Relaxed surfaces of MgAlSbSe (R3m)

Miller indices refer to the conventional cell with roughly a = 4.3 Å, c = 20.9 Å. A slab's termination, or an adsorbate's site, needn't be the most stable one. Unless it was free, the lattice is the bulk crystal's, which may come from another functional.

A (11-20) slab (7 Al, 7 Mg, 7 Sb and 7 Se atoms), relaxed in r2SCAN+rVV10:
28
Lattice="7.4186 0 0 -2.4813 7.0047 0 0 0 27.1913" pbc="T T F"
Sb 2.109 6.148 6.789
Se -0.011 2.617 7.194
Mg 7.033 0.125 7.683
Al 2.037 3.714 7.659
Al 1.118 6.83 9.155
Sb 3.642 2.482 9.303
Mg -1.177 3.484 9.313
Se -1.229 6.078 9.372
Sb 2.351 6.04 11.396
Se 0.044 2.577 11.463
Al 2.365 3.393 11.454
Mg -2.419 6.968 11.503
Sb 3.631 2.521 13.596
Mg -1.155 3.459 13.596
Se -1.193 6.065 13.596
Al 1.127 6.884 13.596
Se 0.044 2.577 15.728
Al 2.365 3.393 15.737
Mg -2.419 6.968 15.688
Sb 2.351 6.04 15.795
Se -1.229 6.078 17.82
Sb 3.642 2.482 17.888
Mg -1.177 3.484 17.878
Al 1.118 6.83 18.036
Mg 7.033 0.125 19.508
Al 2.037 3.714 19.532
Se -0.011 2.617 19.998
Sb 2.109 6.148 20.402

A (01-18) slab (7 Al, 7 Mg, 7 Sb and 7 Se atoms), relaxed in r2SCAN+rVV10 with the first 12 atoms held:
28
Lattice="4.2904 0 0 0 12.1274 0 0 0 27.3373" pbc="T T F"
Al 0 11.987 11.445
Sb 2.145 1.39 11.465
Mg 0 6.038 11.607
Se 2.145 7.533 11.579
Al 2.145 8.951 13.587
Sb 0 10.481 13.608
Mg 2.145 3.002 13.75
Se 0 4.498 13.721
Al 0 5.915 15.73
Sb 2.145 7.446 15.75
Se 2.145 1.462 15.864
Mg 0 12.094 15.892
Sb 2.145 7.722 6.857
Se 2.145 1.492 7.251
Al 0 6.456 7.624
Mg 0 0.334 7.887
Al 2.145 2.897 9.243
Sb 0 4.43 9.31
Mg 2.145 8.973 9.346
Se 0 10.499 9.498
Al 2.145 2.845 17.927
Sb 0 4.382 17.906
Se 0 10.557 17.993
Mg 2.145 9.019 18.093
Al 0 0.244 19.535
Mg 0 6.5 19.718
Sb 2.145 1.505 20.286
Se 2.145 7.715 20.252

A (01-15) slab (6 Al, 6 Mg, 6 Sb and 6 Se atoms), relaxed in r2SCAN+rVV10 with the first 10 atoms held:
24
Lattice="4.2904 0 0 2.1452 9.3407 0 0 0 29.8582" pbc="T T F"
Al 2.145 5.237 11.572
Se 4.29 0.933 12.723
Mg 4.29 8.824 13.094
Sb 2.145 4.267 14.022
Al 4.29 2.773 14.353
Se 4.29 7.81 15.505
Mg 2.145 6.361 15.876
Sb 4.29 1.804 16.804
Al 2.145 0.31 17.135
Se 2.145 5.347 18.287
Se 4.29 5.785 7.087
Mg 2.145 4.933 8.043
Sb 2.145 9.161 8.322
Al 4.29 7.691 8.618
Se 2.145 3.321 10.032
Mg 4.29 1.815 10.221
Sb 4.29 6.751 11.191
Mg 4.29 3.949 18.529
Sb 4.29 8.552 19.546
Al 2.145 7.078 20.085
Mg 2.145 1.627 20.734
Se 4.29 2.963 21.024
Al 4.29 5.267 21.847
Sb 2.145 6.428 22.707

A (11-23) slab (14 Al, 14 Mg, 14 Sb and 14 Se atoms), relaxed in r2SCAN+rVV10 with the first 22 atoms held:
56
Lattice="7.4312 0 0 -2.4771 14.629 0 0 0 28.6762" pbc="T T F"
Mg 3.716 3.151 12.082
Mg 2.477 10.465 12.082
Se 6.193 2.348 12.328
Se 4.954 9.663 12.328
Al 4.954 7.312 13.049
Al 3.716 14.627 13.049
Sb 0 6.453 13.313
Sb -1.239 13.768 13.313
Mg 0 3.78 14.133
Mg -1.239 11.094 14.133
Se 2.477 2.978 14.379
Se 1.239 10.292 14.379
Al 2.477 0.627 15.1
Al 1.239 7.942 15.1
Sb 3.716 7.082 15.364
Sb 2.477 14.397 15.364
Mg 3.716 4.409 16.184
Mg 2.477 11.723 16.184
Se 6.193 3.607 16.43
Se 4.954 10.921 16.43
Al 6.193 1.256 17.151
Al 4.954 8.571 17.151
Sb 1.613 12.368 7.317
Se 6.286 1.105 8.133
Se 4.878 8.601 8.258
Mg 2.682 9.95 8.473
Mg 3.919 0.41 8.585
Sb 0.098 5.316 8.821
Al 3.835 13.407 8.795
Sb -0.951 12.504 9.055
Al 5.274 6.483 9.324
Mg -0.116 2.681 9.914
Mg -1.212 9.896 10.035
Se 2.44 1.72 10.256
Se 1.203 9.041 10.359
Al 1.119 6.608 10.885
Al 0 14.002 11.039
Sb 2.575 13.153 11.2
Sb 3.639 5.822 11.251
Sb 1.26 0.391 17.425
Sb 0.026 7.776 17.437
Mg 0.127 5.119 18.174
Mg -1.222 12.339 18.253
Se 1.231 11.474 18.417
Se 2.589 4.264 18.493
Al 2.23 1.969 19.325
Al 1.155 9.164 19.429
Sb 3.736 8.355 19.526
Sb 4.887 1.039 19.601
Mg 4.326 5.668 19.804
Mg 2.765 12.901 19.837
Al -0.323 2.408 20.262
Se 6.573 4.725 20.518
Se 5.072 12.21 20.55
Al 5.523 9.863 20.767
Sb 0.261 9.135 21.859
